Relaxed structures from a DFT study of Ta(NH3)Cp(CO)2 adsorbed on N-terminated ε-TaN(10-11)

They can include metastable forms and reference structures, such as a clean host or a free molecule. Learned potentials proposed many of the starting structures, and made any amorphous part.

A slab (C7H8N85O2Ta85), relaxed in rev-vdW-DF2 with the first 98 atoms held:
187
Lattice="14.9646 0 0 -5.2147 13.088 0 0 0 27.5" pbc="T T F"
N 11.251 1.442 6
N 1.955 3.312 6
N 7.623 5.182 6
N -1.673 7.051 6
N 3.996 8.921 6
N 9.664 10.791 6
N 0.368 12.661 6
Ta 7.607 0.112 6.553
Ta 13.276 1.981 6.553
Ta 3.98 3.851 6.553
Ta 9.648 5.721 6.553
Ta 0.352 7.59 6.553
Ta 6.02 9.46 6.553
Ta -3.276 11.33 6.553
N 3.023 0.073 6.961
Ta 1.599 1.541 6.961
N 8.692 1.943 6.961
Ta 7.267 3.411 6.961
N -0.604 3.812 6.961
Ta -2.029 5.281 6.961
N 5.064 5.682 6.961
Ta 3.64 7.15 6.961
N 10.732 7.552 6.961
Ta 9.308 9.02 6.961
N 1.436 9.422 6.961
Ta 0.012 10.89 6.961
N 7.105 11.291 6.961
Ta 5.68 12.76 6.961
Ta 4.886 1.101 7.369
Ta 10.555 2.971 7.369
Ta 1.259 4.841 7.369
Ta 6.927 6.711 7.369
Ta -2.369 8.58 7.369
Ta 3.3 10.45 7.369
Ta 8.968 12.32 7.369
N -0.182 1.239 7.922
N 5.487 3.109 7.922
N 11.155 4.979 7.922
N 1.859 6.848 7.922
N 7.527 8.718 7.922
N -1.769 10.588 7.922
N 3.9 12.457 7.922
N 6.716 0.673 8.447
N 12.385 2.542 8.447
N 3.089 4.412 8.447
N 8.757 6.282 8.447
N -0.539 8.151 8.447
N 5.129 10.021 8.447
N -4.167 11.891 8.447
Ta 8.741 1.212 9
Ta -0.555 3.081 9
Ta 5.113 4.951 9
Ta 10.782 6.821 9
Ta 1.486 8.69 9
Ta 7.154 10.56 9
Ta -2.142 12.43 9
Ta 12.029 0.772 9.408
N 4.157 1.173 9.408
Ta 2.733 2.641 9.408
N 9.826 3.043 9.408
Ta 8.401 4.511 9.408
N 0.529 4.912 9.408
Ta -0.895 6.381 9.408
N 6.198 6.782 9.408
Ta 4.773 8.251 9.408
N -3.098 8.652 9.408
Ta 10.442 10.12 9.408
N 2.57 10.521 9.408
Ta 1.146 11.99 9.408
N 8.239 12.391 9.408
Ta 0.352 0.332 9.816
Ta 6.02 2.201 9.816
Ta 11.689 4.071 9.816
Ta 2.393 5.941 9.816
Ta 8.061 7.811 9.816
Ta -1.235 9.68 9.816
Ta 4.433 11.55 9.816
N 10.248 0.469 10.369
N 0.952 2.339 10.369
N 6.62 4.209 10.369
N 12.289 6.078 10.369
N 2.993 7.948 10.369
N 8.661 9.818 10.369
N -0.635 11.688 10.369
N 7.85 1.772 10.894
N -1.446 3.642 10.894
N 4.223 5.512 10.894
N 9.891 7.382 10.894
N 0.595 9.251 10.894
N 6.263 11.121 10.894
N -3.033 12.991 10.894
Ta 4.206 0.442 11.447
Ta 9.875 2.312 11.447
Ta 0.579 4.181 11.447
Ta 6.247 6.051 11.447
Ta -3.049 7.921 11.447
Ta 2.619 9.79 11.447
Ta 8.288 11.66 11.447
Ta 13.181 1.868 11.845
Ta 5.926 9.341 11.85
Ta 2.296 13.085 11.845
N 14.597 0.396 11.858
N 5.29 2.261 11.884
Ta 3.875 3.734 11.867
N 10.959 4.137 11.859
Ta 9.541 5.606 11.861
N 1.664 6.013 11.852
Ta 0.248 7.478 11.853
N 7.339 7.87 11.856
N -1.954 9.741 11.856
Ta -3.364 11.216 11.855
N 3.709 11.614 11.857
Ta 1.477 1.449 12.258
Ta 7.147 3.283 12.294
Ta 12.814 5.163 12.273
Ta 3.525 7.046 12.259
Ta 9.193 8.911 12.265
Ta -0.099 10.78 12.271
Ta 5.578 12.643 12.262
N 11.406 1.575 12.795
N 2.064 3.455 12.784
N 7.738 5.294 12.805
N -1.537 7.182 12.799
N 4.14 9.053 12.792
N 9.814 10.923 12.794
N 0.515 12.808 12.824
N 3.266 0.956 13.327
N 9.008 2.857 13.327
N -0.333 4.708 13.336
N 5.339 6.58 13.314
N 11.012 8.448 13.326
N 1.72 10.315 13.329
N 7.403 12.166 13.319
Ta 11.08 3.421 13.936
Ta 1.742 5.34 13.916
Ta 7.431 7.186 13.929
Ta -1.875 9.079 13.935
Ta 3.8 10.939 13.938
Ta 9.476 12.825 13.928
Ta 5.279 1.563 14.021
Ta 4.903 4.806 14.247
Ta 8.679 1.049 14.278
N 0.738 1.563 14.299
Ta -0.744 2.903 14.263
N 12.085 5.279 14.341
Ta 10.605 6.66 14.262
N 2.801 7.163 14.312
Ta 1.307 8.516 14.274
N 8.48 9.024 14.323
Ta 6.984 10.374 14.275
N -0.795 10.888 14.341
Ta -2.307 12.225 14.276
N 4.904 12.733 14.324
N 6.39 3.4 14.435
Ta 11.989 0.691 14.593
Ta -0.983 6.356 14.605
Ta 4.709 8.209 14.593
Ta 10.377 10.085 14.591
Ta 1.117 11.93 14.584
Ta 2.64 2.576 14.653
Ta 8.3 4.417 14.668
N 3.171 4.468 15.128
N 6.873 0.69 15.232
N 12.5 2.513 15.169
N 8.875 6.303 15.152
N -0.448 8.174 15.163
N 5.234 10.031 15.166
N -4.058 11.91 15.151
C 4.227 1.532 15.829
O 9.895 3.589 15.806
C 8.934 2.622 15.934
O 3.183 1.735 16.55
Ta 7.02 2.342 16.468
H 6.862 5.515 16.904
H 4.518 4.151 16.989
H 2.908 12.896 17.063
C 5.442 3.877 17.498
C 6.678 4.594 17.458
N 7.838 0.535 17.738
H 8.662 0.774 18.297
C 7.589 3.948 18.334
H 7.15 0.103 18.364
C 5.589 2.791 18.406
H 8.624 4.238 18.5
H 4.811 2.077 18.665
C 6.912 2.854 18.923
H 7.338 2.18 19.663

A slab (C7H8N85O2Ta85), relaxed in rev-vdW-DF2 with the first 98 atoms held:
187
Lattice="14.9646 0 0 -5.2147 13.088 0 0 0 27.5" pbc="T T F"
N 11.251 1.442 6
N 1.955 3.312 6
N 7.623 5.182 6
N -1.673 7.051 6
N 3.996 8.921 6
N 9.664 10.791 6
N 0.368 12.661 6
Ta 7.607 0.112 6.553
Ta 13.276 1.981 6.553
Ta 3.98 3.851 6.553
Ta 9.648 5.721 6.553
Ta 0.352 7.59 6.553
Ta 6.02 9.46 6.553
Ta -3.276 11.33 6.553
N 3.023 0.073 6.961
Ta 1.599 1.541 6.961
N 8.692 1.943 6.961
Ta 7.267 3.411 6.961
N -0.604 3.812 6.961
Ta -2.029 5.281 6.961
N 5.064 5.682 6.961
Ta 3.64 7.15 6.961
N 10.732 7.552 6.961
Ta 9.308 9.02 6.961
N 1.436 9.422 6.961
Ta 0.012 10.89 6.961
N 7.105 11.291 6.961
Ta 5.68 12.76 6.961
Ta 4.886 1.101 7.369
Ta 10.555 2.971 7.369
Ta 1.259 4.841 7.369
Ta 6.927 6.711 7.369
Ta -2.369 8.58 7.369
Ta 3.3 10.45 7.369
Ta 8.968 12.32 7.369
N -0.182 1.239 7.922
N 5.487 3.109 7.922
N 11.155 4.979 7.922
N 1.859 6.848 7.922
N 7.527 8.718 7.922
N -1.769 10.588 7.922
N 3.9 12.457 7.922
N 6.716 0.673 8.447
N 12.385 2.542 8.447
N 3.089 4.412 8.447
N 8.757 6.282 8.447
N -0.539 8.151 8.447
N 5.129 10.021 8.447
N -4.167 11.891 8.447
Ta 8.741 1.212 9
Ta -0.555 3.081 9
Ta 5.113 4.951 9
Ta 10.782 6.821 9
Ta 1.486 8.69 9
Ta 7.154 10.56 9
Ta -2.142 12.43 9
Ta 12.029 0.772 9.408
N 4.157 1.173 9.408
Ta 2.733 2.641 9.408
N 9.826 3.043 9.408
Ta 8.401 4.511 9.408
N 0.529 4.912 9.408
Ta -0.895 6.381 9.408
N 6.198 6.782 9.408
Ta 4.773 8.251 9.408
N -3.098 8.652 9.408
Ta 10.442 10.12 9.408
N 2.57 10.521 9.408
Ta 1.146 11.99 9.408
N 8.239 12.391 9.408
Ta 0.352 0.332 9.816
Ta 6.02 2.201 9.816
Ta 11.689 4.071 9.816
Ta 2.393 5.941 9.816
Ta 8.061 7.811 9.816
Ta -1.235 9.68 9.816
Ta 4.433 11.55 9.816
N 10.248 0.469 10.369
N 0.952 2.339 10.369
N 6.62 4.209 10.369
N 12.289 6.078 10.369
N 2.993 7.948 10.369
N 8.661 9.818 10.369
N -0.635 11.688 10.369
N 7.85 1.772 10.894
N -1.446 3.642 10.894
N 4.223 5.512 10.894
N 9.891 7.382 10.894
N 0.595 9.251 10.894
N 6.263 11.121 10.894
N -3.033 12.991 10.894
Ta 4.206 0.442 11.447
Ta 9.875 2.312 11.447
Ta 0.579 4.181 11.447
Ta 6.247 6.051 11.447
Ta -3.049 7.921 11.447
Ta 2.619 9.79 11.447
Ta 8.288 11.66 11.447
Ta 7.514 -0.001 11.847
N 14.582 0.413 11.833
Ta 13.162 1.871 11.843
Ta 0.268 7.469 11.846
Ta 5.926 9.346 11.849
Ta -3.409 11.196 11.82
N 5.291 2.253 11.875
Ta 3.886 3.734 11.862
N 10.964 4.135 11.855
Ta 9.558 5.612 11.86
N 1.68 5.991 11.854
N 7.346 7.88 11.867
N -1.975 9.743 11.869
N 3.705 11.605 11.851
Ta 1.476 1.448 12.259
Ta 7.14 3.291 12.275
Ta 12.827 5.166 12.263
Ta 3.534 7.031 12.258
Ta 9.204 8.925 12.288
Ta -0.094 10.774 12.299
Ta 5.567 12.643 12.259
N 11.381 1.575 12.792
N 2.094 3.435 12.803
N 7.764 5.314 12.804
N -1.522 7.18 12.805
N 4.139 9.047 12.792
N 9.761 10.928 12.766
N 0.523 12.809 12.801
N 3.278 0.977 13.323
N 8.968 2.85 13.323
N -0.318 4.691 13.315
N 5.358 6.574 13.32
N 7.372 12.182 13.323
N 11.042 8.456 13.429
N 1.739 10.324 13.389
Ta 11.037 3.47 13.936
Ta 1.787 5.29 13.927
Ta 7.432 7.231 13.941
Ta 3.824 10.933 13.926
Ta 9.406 12.854 13.886
Ta 5.383 1.526 13.962
Ta -1.84 9.061 14.019
Ta 8.623 1.039 14.242
Ta 1.361 8.455 14.215
Ta -2.409 12.244 14.212
N 0.743 1.589 14.307
Ta -0.766 2.918 14.268
N 6.41 3.406 14.328
Ta 4.945 4.787 14.258
N 12.114 5.266 14.318
Ta 10.611 6.61 14.268
N 2.85 7.104 14.317
N 8.458 9.058 14.324
Ta 6.967 10.391 14.271
N -0.782 10.896 14.347
N 4.871 12.743 14.322
Ta 11.94 0.746 14.595
Ta 2.633 2.52 14.63
Ta 8.317 4.48 14.598
Ta -0.929 6.301 14.586
Ta 4.713 8.201 14.589
Ta 10.379 10.121 14.672
Ta 1.116 11.981 14.696
N -0.343 8.093 15.132
N -4.197 12.055 15.104
N 6.918 0.737 15.155
N 12.456 2.566 15.173
N 3.223 4.377 15.153
N 8.857 6.295 15.156
N 5.216 10.03 15.167
C 4.208 0.118 15.62
O 4.199 1.519 15.803
C -2.687 9.932 15.897
O 11.11 9.642 16.526
Ta -1.028 11.248 16.516
H 2.168 11.291 16.462
H -3.506 12.273 16.9
H 0.869 8.942 16.979
C 1.191 11.185 17.059
C 0.657 9.898 17.447
N -2.81 12.087 17.655
H 6.094 0.129 17.993
C 0.661 12.152 18.006
H -2.672 12.944 18.198
H -3.239 11.375 18.256
C -0.25 10.094 18.528
C -0.202 11.47 18.884
H -0.822 9.317 19.028
H -0.781 11.934 19.681

A slab (C7H8N85O2Ta85), relaxed in rev-vdW-DF2 with the first 98 atoms held:
187
Lattice="14.9646 0 0 -5.2147 13.088 0 0 0 27.5" pbc="T T F"
N 11.251 1.442 6
N 1.955 3.312 6
N 7.623 5.182 6
N -1.673 7.051 6
N 3.996 8.921 6
N 9.664 10.791 6
N 0.368 12.661 6
Ta 7.607 0.112 6.553
Ta 13.276 1.981 6.553
Ta 3.98 3.851 6.553
Ta 9.648 5.721 6.553
Ta 0.352 7.59 6.553
Ta 6.02 9.46 6.553
Ta -3.276 11.33 6.553
N 3.023 0.073 6.961
Ta 1.599 1.541 6.961
N 8.692 1.943 6.961
Ta 7.267 3.411 6.961
N -0.604 3.812 6.961
Ta -2.029 5.281 6.961
N 5.064 5.682 6.961
Ta 3.64 7.15 6.961
N 10.732 7.552 6.961
Ta 9.308 9.02 6.961
N 1.436 9.422 6.961
Ta 0.012 10.89 6.961
N 7.105 11.291 6.961
Ta 5.68 12.76 6.961
Ta 4.886 1.101 7.369
Ta 10.555 2.971 7.369
Ta 1.259 4.841 7.369
Ta 6.927 6.711 7.369
Ta -2.369 8.58 7.369
Ta 3.3 10.45 7.369
Ta 8.968 12.32 7.369
N -0.182 1.239 7.922
N 5.487 3.109 7.922
N 11.155 4.979 7.922
N 1.859 6.848 7.922
N 7.527 8.718 7.922
N -1.769 10.588 7.922
N 3.9 12.457 7.922
N 6.716 0.673 8.447
N 12.385 2.542 8.447
N 3.089 4.412 8.447
N 8.757 6.282 8.447
N -0.539 8.151 8.447
N 5.129 10.021 8.447
N -4.167 11.891 8.447
Ta 8.741 1.212 9
Ta -0.555 3.081 9
Ta 5.113 4.951 9
Ta 10.782 6.821 9
Ta 1.486 8.69 9
Ta 7.154 10.56 9
Ta -2.142 12.43 9
Ta 12.029 0.772 9.408
N 4.157 1.173 9.408
Ta 2.733 2.641 9.408
N 9.826 3.043 9.408
Ta 8.401 4.511 9.408
N 0.529 4.912 9.408
Ta -0.895 6.381 9.408
N 6.198 6.782 9.408
Ta 4.773 8.251 9.408
N -3.098 8.652 9.408
Ta 10.442 10.12 9.408
N 2.57 10.521 9.408
Ta 1.146 11.99 9.408
N 8.239 12.391 9.408
Ta 0.352 0.332 9.816
Ta 6.02 2.201 9.816
Ta 11.689 4.071 9.816
Ta 2.393 5.941 9.816
Ta 8.061 7.811 9.816
Ta -1.235 9.68 9.816
Ta 4.433 11.55 9.816
N 10.248 0.469 10.369
N 0.952 2.339 10.369
N 6.62 4.209 10.369
N 12.289 6.078 10.369
N 2.993 7.948 10.369
N 8.661 9.818 10.369
N -0.635 11.688 10.369
N 7.85 1.772 10.894
N -1.446 3.642 10.894
N 4.223 5.512 10.894
N 9.891 7.382 10.894
N 0.595 9.251 10.894
N 6.263 11.121 10.894
N -3.033 12.991 10.894
Ta 4.206 0.442 11.447
Ta 9.875 2.312 11.447
Ta 0.579 4.181 11.447
Ta 6.247 6.051 11.447
Ta -3.049 7.921 11.447
Ta 2.619 9.79 11.447
Ta 8.288 11.66 11.447
Ta 0.258 7.478 11.848
N 14.596 0.393 11.859
Ta 13.183 1.863 11.851
N 5.3 2.26 11.856
Ta 3.891 3.736 11.855
N 10.967 4.135 11.857
Ta 9.558 5.612 11.856
N 1.675 6.007 11.858
N 7.326 7.871 11.876
Ta 5.907 9.341 11.853
N -1.966 9.742 11.863
Ta -3.382 11.214 11.864
N 3.705 11.62 11.855
Ta 2.289 13.085 11.853
Ta 1.484 1.433 12.266
Ta 7.153 3.299 12.268
Ta 12.834 5.166 12.262
Ta 3.523 7.059 12.264
Ta 9.185 8.897 12.284
Ta -0.11 10.768 12.276
Ta 5.564 12.657 12.258
N 11.395 1.578 12.792
N 2.105 3.445 12.795
N 7.773 5.326 12.827
N -1.518 7.183 12.798
N 4.109 9.061 12.79
N 9.777 10.911 12.801
N 0.503 12.787 12.8
N 3.3 0.966 13.327
N 8.976 2.836 13.327
N -0.307 4.689 13.322
N 5.316 6.564 13.332
N 11.044 8.456 13.342
N 1.71 10.315 13.339
N 7.383 12.207 13.305
Ta 5.375 1.594 13.936
Ta 11.061 3.463 13.934
Ta 1.772 5.348 13.929
Ta -1.853 9.022 13.943
Ta 3.791 10.945 13.919
Ta 9.47 12.794 13.937
Ta 7.344 7.174 14.021
Ta 6.953 10.421 14.207
Ta 8.559 1.035 14.275
N 0.772 1.547 14.326
Ta -0.722 2.898 14.276
N 6.455 3.4 14.343
Ta 4.951 4.75 14.275
N 12.147 5.265 14.325
Ta 10.705 6.653 14.272
N 2.794 7.174 14.31
Ta 1.303 8.511 14.268
N 8.408 9.019 14.315
N -0.839 10.881 14.347
Ta -2.316 12.267 14.263
N 4.841 12.774 14.314
Ta 11.963 0.734 14.594
Ta 2.666 2.609 14.593
Ta 8.358 4.42 14.581
Ta -0.929 6.302 14.594
Ta 1.054 11.96 14.608
Ta 4.701 8.185 14.665
Ta 10.341 10.028 14.66
N 5.242 10.081 15.126
N -4.048 11.909 15.149
N 6.804 0.689 15.164
N 12.489 2.556 15.163
N 3.2 4.434 15.152
N 8.933 6.273 15.214
N -0.419 8.123 15.172
C 6.337 7.232 15.842
O -3.063 9.182 15.858
C 10.828 8.383 16.062
O 5.357 7.514 16.628
Ta 9.054 7.723 16.615
H 8.016 10.431 16.596
H 6.804 9.428 17.12
N 7.822 9.598 17.192
H 10.24 5.021 17.503
H 7.547 5.225 17.786
C 9.705 5.833 17.994
C 8.291 5.934 18.144
H 8.004 9.906 18.153
C 10.296 6.983 18.585
H 11.357 7.205 18.628
C 8.006 7.156 18.791
H 7.009 7.529 19.014
C 9.251 7.807 19.064
H 9.389 8.765 19.562

A slab (C7H8N85O2Ta85), relaxed in rev-vdW-DF2 with the first 98 atoms held:
187
Lattice="14.9646 0 0 -5.2147 13.088 0 0 0 27.5" pbc="T T F"
N 11.251 1.442 6
N 1.955 3.312 6
N 7.623 5.182 6
N -1.673 7.051 6
N 3.996 8.921 6
N 9.664 10.791 6
N 0.368 12.661 6
Ta 7.607 0.112 6.553
Ta 13.276 1.981 6.553
Ta 3.98 3.851 6.553
Ta 9.648 5.721 6.553
Ta 0.352 7.59 6.553
Ta 6.02 9.46 6.553
Ta -3.276 11.33 6.553
N 3.023 0.073 6.961
Ta 1.599 1.541 6.961
N 8.692 1.943 6.961
Ta 7.267 3.411 6.961
N -0.604 3.812 6.961
Ta -2.029 5.281 6.961
N 5.064 5.682 6.961
Ta 3.64 7.15 6.961
N 10.732 7.552 6.961
Ta 9.308 9.02 6.961
N 1.436 9.422 6.961
Ta 0.012 10.89 6.961
N 7.105 11.291 6.961
Ta 5.68 12.76 6.961
Ta 4.886 1.101 7.369
Ta 10.555 2.971 7.369
Ta 1.259 4.841 7.369
Ta 6.927 6.711 7.369
Ta -2.369 8.58 7.369
Ta 3.3 10.45 7.369
Ta 8.968 12.32 7.369
N -0.182 1.239 7.922
N 5.487 3.109 7.922
N 11.155 4.979 7.922
N 1.859 6.848 7.922
N 7.527 8.718 7.922
N -1.769 10.588 7.922
N 3.9 12.457 7.922
N 6.716 0.673 8.447
N 12.385 2.542 8.447
N 3.089 4.412 8.447
N 8.757 6.282 8.447
N -0.539 8.151 8.447
N 5.129 10.021 8.447
N -4.167 11.891 8.447
Ta 8.741 1.212 9
Ta -0.555 3.081 9
Ta 5.113 4.951 9
Ta 10.782 6.821 9
Ta 1.486 8.69 9
Ta 7.154 10.56 9
Ta -2.142 12.43 9
Ta 12.029 0.772 9.408
N 4.157 1.173 9.408
Ta 2.733 2.641 9.408
N 9.826 3.043 9.408
Ta 8.401 4.511 9.408
N 0.529 4.912 9.408
Ta -0.895 6.381 9.408
N 6.198 6.782 9.408
Ta 4.773 8.251 9.408
N -3.098 8.652 9.408
Ta 10.442 10.12 9.408
N 2.57 10.521 9.408
Ta 1.146 11.99 9.408
N 8.239 12.391 9.408
Ta 0.352 0.332 9.816
Ta 6.02 2.201 9.816
Ta 11.689 4.071 9.816
Ta 2.393 5.941 9.816
Ta 8.061 7.811 9.816
Ta -1.235 9.68 9.816
Ta 4.433 11.55 9.816
N 10.248 0.469 10.369
N 0.952 2.339 10.369
N 6.62 4.209 10.369
N 12.289 6.078 10.369
N 2.993 7.948 10.369
N 8.661 9.818 10.369
N -0.635 11.688 10.369
N 7.85 1.772 10.894
N -1.446 3.642 10.894
N 4.223 5.512 10.894
N 9.891 7.382 10.894
N 0.595 9.251 10.894
N 6.263 11.121 10.894
N -3.033 12.991 10.894
Ta 4.206 0.442 11.447
Ta 9.875 2.312 11.447
Ta 0.579 4.181 11.447
Ta 6.247 6.051 11.447
Ta -3.049 7.921 11.447
Ta 2.619 9.79 11.447
Ta 8.288 11.66 11.447
Ta 9.553 5.601 11.836
Ta 0.264 7.477 11.848
N 3.702 11.628 11.844
N 14.594 0.39 11.86
Ta 13.184 1.863 11.851
N 5.301 2.261 11.853
Ta 3.895 3.74 11.858
N 10.967 4.137 11.858
N 1.682 6.008 11.866
N 7.321 7.875 11.859
Ta 5.904 9.346 11.865
N -1.965 9.743 11.862
Ta -3.383 11.213 11.861
Ta 2.284 13.086 11.851
Ta 1.483 1.43 12.265
Ta 7.159 3.296 12.263
Ta 12.83 5.173 12.269
Ta 3.535 7.062 12.284
Ta 9.192 8.895 12.284
Ta -0.114 10.77 12.274
Ta 5.568 12.657 12.26
N 11.398 1.578 12.794
N 2.103 3.443 12.799
N 7.773 5.311 12.787
N -1.514 7.188 12.802
N 4.096 9.071 12.784
N 9.78 10.901 12.8
N 0.499 12.79 12.8
N 3.297 0.965 13.328
N 8.98 2.836 13.322
N -0.306 4.691 13.325
N 11.054 8.449 13.314
N 1.701 10.315 13.335
N 7.377 12.178 13.324
N 5.353 6.573 13.401
Ta 5.382 1.601 13.933
Ta 11.064 3.471 13.934
Ta 1.772 5.355 13.938
Ta 7.393 7.16 13.924
Ta 3.765 10.972 13.905
Ta 9.468 12.787 13.937
Ta -1.85 9.034 13.951
Ta 8.551 1.051 14.272
N 0.769 1.542 14.322
Ta -0.726 2.895 14.274
N 6.465 3.39 14.332
Ta 4.951 4.735 14.269
N 12.151 5.279 14.341
Ta 10.687 6.693 14.336
N 2.789 7.178 14.313
Ta 1.304 8.508 14.263
Ta 6.942 10.392 14.259
N -0.845 10.894 14.35
Ta -2.337 12.263 14.268
N 4.829 12.798 14.303
N 8.442 8.984 14.371
Ta 11.958 0.729 14.596
Ta 2.663 2.603 14.591
Ta 8.348 4.452 14.575
Ta -0.937 6.305 14.599
Ta 1.05 11.966 14.607
Ta 4.74 8.245 14.667
Ta 10.368 9.989 14.65
N 5.188 10.159 15.116
N 6.798 0.691 15.168
N 12.489 2.551 15.16
N 3.195 4.425 15.151
N 8.878 6.299 15.2
N -0.418 8.124 15.174
N -4.061 11.902 15.161
O -3.082 9.165 15.805
C 6.561 7.841 15.919
C 10.826 8.229 15.916
O 5.39 7.489 16.47
Ta 8.64 7.934 16.491
H 8.492 10.995 16.461
N 8.573 10.27 17.207
H 9.69 5.263 17.611
H 6.988 5.629 17.615
H 7.724 10.381 17.773
H 9.376 10.549 17.784
C 9.151 6.114 18.02
C 7.741 6.305 18.015
C 9.75 7.252 18.618
C 7.467 7.572 18.605
H 10.815 7.423 18.736
H 6.478 8.002 18.733
C 8.711 8.135 18.994
H 8.851 9.091 19.491

A slab (C7H8N85O2Ta85), relaxed in rev-vdW-DF2 with the first 98 atoms held:
187
Lattice="14.9646 0 0 -5.2147 13.088 0 0 0 27.5" pbc="T T F"
N 11.251 1.442 6
N 1.955 3.312 6
N 7.623 5.182 6
N -1.673 7.051 6
N 3.996 8.921 6
N 9.664 10.791 6
N 0.368 12.661 6
Ta 7.607 0.112 6.553
Ta 13.276 1.981 6.553
Ta 3.98 3.851 6.553
Ta 9.648 5.721 6.553
Ta 0.352 7.59 6.553
Ta 6.02 9.46 6.553
Ta -3.276 11.33 6.553
N 3.023 0.073 6.961
Ta 1.599 1.541 6.961
N 8.692 1.943 6.961
Ta 7.267 3.411 6.961
N -0.604 3.812 6.961
Ta -2.029 5.281 6.961
N 5.064 5.682 6.961
Ta 3.64 7.15 6.961
N 10.732 7.552 6.961
Ta 9.308 9.02 6.961
N 1.436 9.422 6.961
Ta 0.012 10.89 6.961
N 7.105 11.291 6.961
Ta 5.68 12.76 6.961
Ta 4.886 1.101 7.369
Ta 10.555 2.971 7.369
Ta 1.259 4.841 7.369
Ta 6.927 6.711 7.369
Ta -2.369 8.58 7.369
Ta 3.3 10.45 7.369
Ta 8.968 12.32 7.369
N -0.182 1.239 7.922
N 5.487 3.109 7.922
N 11.155 4.979 7.922
N 1.859 6.848 7.922
N 7.527 8.718 7.922
N -1.769 10.588 7.922
N 3.9 12.457 7.922
N 6.716 0.673 8.447
N 12.385 2.542 8.447
N 3.089 4.412 8.447
N 8.757 6.282 8.447
N -0.539 8.151 8.447
N 5.129 10.021 8.447
N -4.167 11.891 8.447
Ta 8.741 1.212 9
Ta -0.555 3.081 9
Ta 5.113 4.951 9
Ta 10.782 6.821 9
Ta 1.486 8.69 9
Ta 7.154 10.56 9
Ta -2.142 12.43 9
Ta 12.029 0.772 9.408
N 4.157 1.173 9.408
Ta 2.733 2.641 9.408
N 9.826 3.043 9.408
Ta 8.401 4.511 9.408
N 0.529 4.912 9.408
Ta -0.895 6.381 9.408
N 6.198 6.782 9.408
Ta 4.773 8.251 9.408
N -3.098 8.652 9.408
Ta 10.442 10.12 9.408
N 2.57 10.521 9.408
Ta 1.146 11.99 9.408
N 8.239 12.391 9.408
Ta 0.352 0.332 9.816
Ta 6.02 2.201 9.816
Ta 11.689 4.071 9.816
Ta 2.393 5.941 9.816
Ta 8.061 7.811 9.816
Ta -1.235 9.68 9.816
Ta 4.433 11.55 9.816
N 10.248 0.469 10.369
N 0.952 2.339 10.369
N 6.62 4.209 10.369
N 12.289 6.078 10.369
N 2.993 7.948 10.369
N 8.661 9.818 10.369
N -0.635 11.688 10.369
N 7.85 1.772 10.894
N -1.446 3.642 10.894
N 4.223 5.512 10.894
N 9.891 7.382 10.894
N 0.595 9.251 10.894
N 6.263 11.121 10.894
N -3.033 12.991 10.894
Ta 4.206 0.442 11.447
Ta 9.875 2.312 11.447
Ta 0.579 4.181 11.447
Ta 6.247 6.051 11.447
Ta -3.049 7.921 11.447
Ta 2.619 9.79 11.447
Ta 8.288 11.66 11.447
Ta 5.927 9.347 11.848
N 14.588 0.402 11.855
Ta 13.172 1.867 11.853
N 5.3 2.263 11.859
Ta 3.887 3.733 11.851
N 10.968 4.13 11.856
Ta 9.559 5.606 11.855
N 1.67 6.005 11.857
Ta 0.261 7.483 11.857
N 7.343 7.876 11.858
N -1.97 9.741 11.877
Ta -3.389 11.211 11.852
N 3.703 11.612 11.863
Ta 2.286 13.084 11.863
Ta 1.483 1.44 12.258
Ta 7.152 3.303 12.266
Ta 12.822 5.17 12.269
Ta 3.538 7.036 12.262
Ta 9.192 8.929 12.264
Ta -0.111 10.766 12.284
Ta 5.558 12.637 12.275
N 11.386 1.568 12.8
N 2.098 3.448 12.792
N 7.773 5.315 12.794
N -1.523 7.196 12.828
N 4.15 9.053 12.798
N 9.777 10.931 12.79
N 0.481 12.781 12.801
N 3.301 0.989 13.304
N 8.969 2.836 13.327
N -0.32 4.707 13.327
N 5.361 6.559 13.322
N 10.984 8.434 13.332
N 1.748 10.325 13.342
N 7.379 12.185 13.339
Ta 5.388 1.576 13.937
Ta 11.044 3.464 13.936
Ta 1.764 5.334 13.934
Ta 7.44 7.218 13.929
Ta 3.816 10.892 13.943
Ta 9.459 12.816 13.919
Ta -1.953 9.044 14.021
Ta -2.344 12.291 14.205
Ta 8.567 1.049 14.263
N 0.759 1.557 14.313
Ta -0.737 2.905 14.275
N 6.44 3.417 14.325
Ta 4.946 4.768 14.276
N 12.123 5.269 14.342
Ta 10.62 6.619 14.275
N 2.85 7.136 14.326
Ta 1.406 8.523 14.275
N 8.462 9.044 14.31
Ta 6.972 10.381 14.268
N -0.889 10.889 14.315
N 4.829 12.751 14.347
Ta 11.937 0.742 14.607
Ta 2.666 2.605 14.594
Ta 8.334 4.479 14.593
Ta -0.939 6.291 14.582
Ta 4.739 8.173 14.594
Ta 10.368 10.056 14.665
Ta 1.046 11.898 14.659
N 6.835 0.692 15.149
N -4.053 11.952 15.125
N 12.473 2.559 15.164
N 3.192 4.426 15.163
N 8.868 6.304 15.152
N -0.367 8.146 15.218
N 5.25 9.994 15.172
C -2.961 9.104 15.844
O 2.604 11.052 15.859
C 1.528 10.256 16.065
O 11.022 9.387 16.628
Ta -0.251 9.604 16.613
H -1.278 12.317 16.584
H -2.499 11.323 17.1
N -1.481 11.485 17.18
H 0.959 6.928 17.535
H -1.739 7.095 17.774
C 0.406 7.734 18.014
C -1.011 7.816 18.143
H -1.301 11.791 18.141
C 0.971 8.894 18.611
H 2.029 9.13 18.67
C -1.323 9.036 18.78
H -2.329 9.397 18.986
C -0.092 9.704 19.07
H 0.025 10.665 19.568
